Relaxed structures from a DFT study of the reaction C6H4N3* + H* → benzotriazole at a full inhibitor layer of benzotriazole (bound by benzotriazole + NH2* → C6H4N3* + NH3; 3.4 per nm²) on amorphous Si3N4 with 4.3 NH2 and 4.3 NH per nm²

They can include metastable forms and reference structures, such as a clean host or a free molecule. Learned potentials proposed many of the starting structures, and made any amorphous part.

A slab (C18H31N51Si31), relaxed in r2SCAN+rVV10 with the first 39 atoms held:
131
Lattice="10.7284 0 0 0.5929 10.8538 0 0 0 30" pbc="T T F"
H 2.188 4.547 6
H 5.754 2.33 6.18
H 10.494 4.261 6.169
H 3.997 7.335 6.398
H 6.981 8.052 6.417
H 3.483 2.948 6.589
H 6.258 10.457 6.727
H 5.228 4.859 6.786
Si 1.007 4.577 6.898
H 1.956 8.568 7.009
H 10.335 1.802 7.178
N 3.734 6.919 7.282
Si 5.192 1.868 7.478
N 3.711 2.662 7.536
N 8.811 6.255 7.483
H 2.967 10.382 7.474
N 5.474 0.144 7.553
H 8.732 0.884 7.606
H 11.187 8.916 7.608
N 0.959 6.191 7.706
Si 7.428 7.49 7.714
N 8.138 0.096 7.828
Si 4.791 5.75 7.882
Si 2.231 7.385 7.867
N 10.335 8.554 8.019
N 1.193 3.546 8.275
Si 10.277 6.88 8.401
N 3.258 10.443 8.433
Si 10.619 2.415 8.501
N 6.178 6.616 8.522
Si 6.697 0.455 8.707
N 6.376 2.136 8.839
Si 2.889 3.427 8.774
Si 9.291 9.658 8.783
Si 8.696 4.95 8.914
N 7.897 8.588 8.904
N 9.094 3.269 8.985
N 3.942 4.813 9.137
N 2.371 7.853 9.543
Si 2.265 0.803 9.618
N 0.54 1.142 9.576
Si 3.464 9.265 9.641
Si 7.498 3.028 9.829
N 9.802 5.954 9.799
N 7.26 4.732 9.867
N 3.091 2.267 9.997
N 4.966 8.653 10.039
Si 6.615 8.936 10.003
Si 6.404 6.174 10.198
N 7.102 10.532 10.342
N 9.649 10.513 10.32
Si 3.935 5.082 10.832
N 3.42 10.568 10.81
Si 10.532 0.255 10.915
N 7.024 7.591 11.025
Si 1.952 7.061 11.109
N 5.006 6.293 11.229
N 2.307 5.332 11.275
N 7.767 2.447 11.438
Si 9.988 5.724 11.506
Si 8.422 10.345 11.508
Si 3.68 2.453 11.621
N 4.665 3.796 11.64
Si 4.677 7.933 11.635
N 0.97 9.666 11.62
N 10.525 4.083 11.814
N 11.103 7.041 11.763
N 3.026 7.996 12.138
N 4.76 1.249 12.186
Si 8.175 7.409 12.163
N 10.495 1.332 12.308
Si 1.437 4.219 12.301
Si 4.39 10.692 12.255
Si 9.428 2.76 12.351
N 8.962 8.866 12.373
Si 6.468 1.735 12.48
H 5.025 4.123 12.549
Si 10.664 8.557 12.463
N 2.223 2.693 12.552
N 8.69 5.946 12.55
N 5.287 9.243 12.638
N 7.382 0.372 12.89
Si 2.142 9.356 12.862
Si 1.305 1.378 13.201
N 2.961 10.819 13.316
H 5.376 9.104 13.64
H 7.969 10.769 13.788
N 8.983 3.047 13.942
N 1.447 5.035 13.928
N 0.869 8.814 13.895
N 6.222 2.66 14.009
N 6.053 3.969 14.121
H 9.235 3.959 14.303
N 2.542 5.63 14.396
H 9.138 2.317 14.625
N 0.367 5.087 14.703
H 0.952 8.182 14.678
N 1.023 1.81 14.921
N 6.291 1.966 15.139
N 2.003 2.474 15.538
C 6.033 4.172 15.452
C 2.144 6.126 15.586
N 10.719 1.435 15.677
H 5.845 6.314 15.695
C 0.778 5.778 15.779
C 6.176 2.912 16.092
C 5.929 5.356 16.193
H 3.848 7.211 16.397
C 2.818 6.915 16.536
C 1.567 2.571 16.804
C 0.303 1.923 16.892
C 10.796 6.175 16.925
H 9.759 5.891 17.064
C 6.188 2.808 17.493
C 5.953 5.239 17.563
C 2.106 7.306 17.646
H 3.101 3.714 17.834
C 0.751 6.935 17.843
C 2.146 3.21 17.915
H 6.282 1.847 17.982
C 10.313 1.9 18.101
H 9.346 1.417 18.169
C 6.075 3.979 18.204
H 5.875 6.128 18.178
H 2.586 7.925 18.394
H 10.976 7.271 18.741
C 1.427 3.176 19.084
C 0.164 2.531 19.175
H 6.082 3.948 19.287
H 1.823 3.664 19.967
H 10.373 2.547 20.126

A molecule (C6H5N3), relaxed in r2SCAN+rVV10:
14
C6H5N3
H 1.113 -2.564 -2.234
C -0.465 0.806 1.637
C -0.619 1.694 0.541
C -0.337 1.316 -0.749
C 0.116 0 -0.938
N 0.468 -0.651 -2.067
N 0.799 -1.842 -1.605
N 0.715 -2.076 -0.309
C 0.27 -0.891 0.162
C -0.025 -0.485 1.473
H -0.705 1.165 2.63
H -0.971 2.699 0.736
H -0.454 1.992 -1.585
H 0.093 -1.163 2.308
